Relaxed point defects in NaSbO2 (C2/c)

Each is one defect in a periodic cell, named by the atoms that it adds and removes. Nearby atoms may have rearranged, and its site needn't be the most stable one. Unless it was free, the lattice is the bulk crystal's, which may come from another functional.

Sb in place of one O atom (Na16O31Sb17, charge +2, atomic moments summing to 0.6 μB), loosely relaxed in r2SCAN:
64
Lattice="-7.5113 -7.5972 0.0393 7.5113 -7.5972 -0.0393 -6.8769 0 8.7019" pbc="T T T"
Sb -1.125 -6.431 0.455
O -2.582 -7.652 0.978
Na 3.242 -6.595 1.008
O -3.054 -4.01 1.013
Sb -0.845 -14.433 1.125
O 1.404 -11.995 1.124
O -3.146 -11.923 1.059
Na -0.863 -10.85 1.079
Sb 2.79 -10.571 1.129
Sb -4.569 -10.537 1.073
O -6.832 -8.09 1.059
O 5.154 -8.117 1.146
Na -4.751 -6.633 1.114
O 1.324 -4.081 1.07
Na -0.925 -2.645 1.071
Sb 0.543 -7.629 2.316
Sb -2.575 -8.321 3.104
Na -2.444 -4.708 3.136
Na -2.659 -12.351 3.24
O -0.437 -11.255 3.219
O -4.797 -10.917 3.178
O -1.165 -6.887 3.248
Sb 1.162 -4.546 3.166
O -4.762 -3.612 3.247
Na -6.388 -8.601 3.284
O -8.464 -7.317 3.324
O -4.178 -7.206 3.307
O 3.581 -6.923 3.276
Sb -6.353 -4.825 3.295
O -0.378 -3.312 3.256
Sb -2.597 -0.786 3.362
Na 2.042 -9.303 4.116
Sb -0.599 -10.49 5.219
Na -4.282 -10.491 5.35
O -2.714 -8.069 5.32
O -6.503 -11.802 5.352
O -2.122 -11.731 5.406
O 1.614 -7.664 5.445
Sb -4.277 -6.9 5.432
Na -8.302 -6.511 5.434
O -1.997 -4.429 5.428
O -6.515 -4.1 5.384
Na -4.141 -3.652 5.422
Sb -4.275 -14.121 5.48
Sb -8.096 -10.638 5.463
O -5.637 -8.403 5.502
O -10.328 -7.869 5.508
Na -0.554 -6.607 5.457
O -7.509 -7.277 7.411
Sb -5.992 -8.601 7.461
O -8.337 -3.094 7.466
Sb -5.995 -0.734 7.544
Na -6.016 -12.396 7.587
O -8.204 -11.15 7.594
O -3.895 -10.802 7.64
Na -10.03 -8.63 7.604
Na -2.198 -8.573 7.578
O -4.487 -7.378 7.633
O -12.058 -6.981 7.628
Sb -2.248 -4.755 7.615
Sb -9.819 -4.402 7.592
Na -6.081 -4.237 7.593
O -3.708 -3.403 7.578
O -0.075 -7.167 7.651

Sb in place of one O atom (Na16O31Sb17, charge +4, atomic moments summing to 0.6 μB), loosely relaxed in r2SCAN:
64
Lattice="-7.5113 -7.5972 0.0393 7.5113 -7.5972 -0.0393 -6.8769 0 8.7019" pbc="T T T"
Na -0.829 -10.732 1.036
O 5.418 -8.368 0.964
Na 3.278 -5.873 0.97
O 1.535 -4.178 1.05
Na -0.731 -2.856 1.015
Sb -0.895 -14.377 1.072
O 1.342 -11.94 1.107
O -3.004 -11.573 1.062
Sb 3.026 -10.951 1.071
O -6.727 -7.812 1.06
Na -4.661 -6.655 1.084
Sb -0.94 -6.743 1.103
O -3.054 -4.696 1.065
Sb -4.572 -10.372 1.164
O -2.488 -7.955 1.199
Sb 1.805 -8.337 1.505
O 3.26 -7.524 2.549
Sb -2.543 -1.066 3.061
Na -2.457 -12.028 3.244
O -8.644 -7.315 3.224
Na -2.44 -4.681 3.249
Sb 1.263 -4.671 3.159
O -4.697 -3.599 3.193
O -0.286 -3.425 3.217
O -4.74 -10.986 3.262
O -0.303 -10.785 3.295
Na -6.408 -8.365 3.283
Sb -2.701 -8.327 3.298
O -4.212 -6.996 3.322
O -1.238 -6.984 3.262
Sb -6.422 -4.585 3.342
Na 0.283 -8.613 3.847
O -10.492 -8.152 5.183
Sb -4.282 -6.449 5.247
Na -4.297 -2.699 5.344
Sb -4.375 -14.405 5.433
O -6.509 -11.974 5.357
Sb -7.939 -10.612 5.368
O 1.613 -8.03 5.429
Na -8.244 -6.707 5.38
O -2.026 -4.182 5.423
O -6.438 -4.071 5.444
O -1.966 -12.052 5.471
Na -4.219 -10.913 5.468
O -2.876 -7.778 5.458
Na -0.635 -6.366 5.483
Sb -0.588 -10.649 5.641
O -5.856 -7.643 5.563
Sb -6.06 -8.661 7.23
O -8.122 -10.982 7.515
O -12.021 -7.077 7.493
Sb -2.275 -4.424 7.531
Na -6.082 -12.483 7.613
Na -9.843 -8.575 7.593
Na -2.281 -8.41 7.565
O -0.009 -7.032 7.595
Sb -9.692 -4.947 7.641
Na -5.903 -4.436 7.604
O -3.659 -3.023 7.607
Sb -6.063 -0.762 7.626
O -3.702 -11.252 7.677
O -8.173 -3.675 7.667
O -7.58 -7.622 7.811
O -4.662 -7.615 8.386

Sb in place of one Na atom (Na15O32Sb17, charge +2), loosely relaxed in r2SCAN:
64
Lattice="-7.5113 -7.5972 0.0393 7.5113 -7.5972 -0.0393 -6.8769 0 8.7019" pbc="T T T"
O 1.067 -11.649 1.007
Na 2.895 -6.743 1.043
O 1.606 -4.246 1.04
Sb -0.868 -14.448 1.084
Sb -0.859 -10.688 1.085
Sb -4.467 -10.492 1.107
Sb 2.749 -10.466 1.058
O -6.849 -8.099 1.074
O 5.15 -8.143 1.11
O -2.457 -7.753 1.099
O 0.714 -7.748 1.073
Na -4.633 -6.765 1.13
Sb -0.873 -6.567 1.069
O -3.281 -4.173 1.149
Na -0.902 -2.749 1.093
O -2.781 -11.651 1.168
O -0.579 -11.378 3.07
O -4.7 -10.953 3.205
Sb -2.536 -8.37 3.178
Na 1.204 -8.323 3.216
O 3.466 -7.122 3.235
O -1.1 -7.003 3.208
Sb 1.292 -4.615 3.182
O -5.068 -3.261 3.241
Na -6.335 -8.514 3.276
O -8.537 -7.226 3.274
O -4.161 -7.247 3.304
Na -2.561 -4.783 3.28
O -0.221 -3.277 3.279
Sb -2.578 -0.852 3.299
Na -2.697 -12.472 3.353
Sb -6.354 -4.74 3.37
Sb -4.316 -14.337 5.433
O -6.375 -11.778 5.373
Sb -7.931 -10.604 5.382
Na -4.289 -10.41 5.434
O -2.77 -8.098 5.367
O 1.712 -8.049 5.41
Sb -4.308 -6.852 5.429
Na -0.546 -6.717 5.399
O -6.72 -4.338 5.376
Na -4.34 -2.665 5.44
O -2.19 -11.831 5.51
Sb -0.682 -10.592 5.482
O -5.843 -8.103 5.51
O -10.304 -8.003 5.47
Na -8.087 -6.685 5.479
O -1.826 -4.416 5.507
Na -5.896 -12.463 7.517
Sb -2.221 -4.775 7.512
Na -2.286 -8.504 7.601
O -0.073 -7.259 7.592
O -4.461 -7.222 7.562
O -12.074 -7.099 7.625
Na -5.974 -4.755 7.589
O -8.368 -3.26 7.584
O -3.527 -3.31 7.612
Sb -6.01 -0.855 7.597
O -3.884 -10.96 7.665
Sb -6.063 -8.379 7.687
Na -9.808 -8.329 7.652
O -7.529 -7.045 7.651
Sb -9.865 -4.61 7.712
O -8.009 -11.391 7.81
